Trigonal Zr2Hf3Ir from first principles

Zr2Hf3Ir was derived from Zr2Ti3Ir (R-3m; itself a constructed crystal) by replacing Ti by Hf.

Method
Structure relaxed by r2SCAN in our DFT code. Relaxed separately: PBEsol (our DFT code).

Computing times, on virtual CPUs of a shared AMD EPYC server
Method | k-points | One run
r2SCAN (our DFT code) | 9×9×9 | 72 s on 1 CPU
PBEsol (our DFT code) | 9×9×9 | 56 s on 1 CPU
rSCAN (VASP) | 9×9×9 | not given
MS-PBEl (VASP) | 9×9×9 | not given
HSE06 (our DFT code) | 7×7×7 | 46 s on 8 CPUs
One run is the wall time to compute the 6-atom cell from scratch, at fixed geometry with those k-points, plus any analysis of its bands, orbitals and charges, which differs between methods.

The plasma energy is the unscreened one, from the bands' slopes on the Fermi surface, which was sampled on a fine grid of its own, and not on the k-mesh. It is not the plasmon's energy, which is shifted by transitions between bands. Among metals that have been measured, Drude fits to optical data mostly come within 10% of such values for simple and noble metals. They are up to about 40% lower for transition metals and their compounds, and lower still for strongly correlated ones. The mean over directions is a root mean square. Spin-orbit coupling can matter with Hf and Ir: in tests on metals with 5d elements, it lowered the plasma energy by 5% typically and 17% at most. The resistivity is only the part that phonons cause in a perfect, ordered crystal, by the Boltzmann equation with harmonic phonons and no thermal expansion. In tests, half of 74 compounds measured 1.1 to 2 times r2SCAN's value, or 1.2 to 2.1 times PBEsol's, in part from their defects. A quarter measured more, carbides often several times as much, and a few about a third less than was computed. Spin-orbit coupling is left out, and can matter with Hf or Ir: in tests with Ta, W, Re, Ir and Pt, leaving it out put the resistivity 4 to 36% low. With a mean free path under about 3 nm a real metal's resistivity begins to saturate. That is left out, and may be why PBEsol puts titanium's and vanadium's about 25% high. Vanadium's is 60% high in r2SCAN, which makes its coupling too strong. The mean over directions is the inverse of the mean conductivity, and is near a polycrystal's value.

Structure
data_Zr2Hf3Ir
_symmetry_space_group_name_H-M 'R-3m'
_symmetry_Int_Tables_number 166
_cell_length_a 5.966
_cell_length_b 5.966
_cell_length_c 12.415
_cell_angle_alpha 90
_cell_angle_beta 90
_cell_angle_gamma 120
loop_
_atom_site_label
_atom_site_fract_x
_atom_site_fract_y
_atom_site_fract_z
Hf1 0 0.5 0.5
Zr1 0 0 0.3786
Ir1 0 0 0

Stability
At 0 K, r2SCAN finds no imaginary vibration in a supercell of 48 atoms.

Properties
Property | r2SCAN | PBEsol
Formation energy (eV/atom) | −0.390 | −0.353
Volume per atom (Å³) | 21.26 | 20.65
Resistivity from phonons at 300 K (mean over directions), in μΩ cm | 52.2 | 49.1
Drude plasma energy (mean over directions), in eV | 3.51 | 3.51

It has no band gap in r2SCAN, and the states at the Fermi level are mainly Hf d and Zr d. It has none in HSE06 either.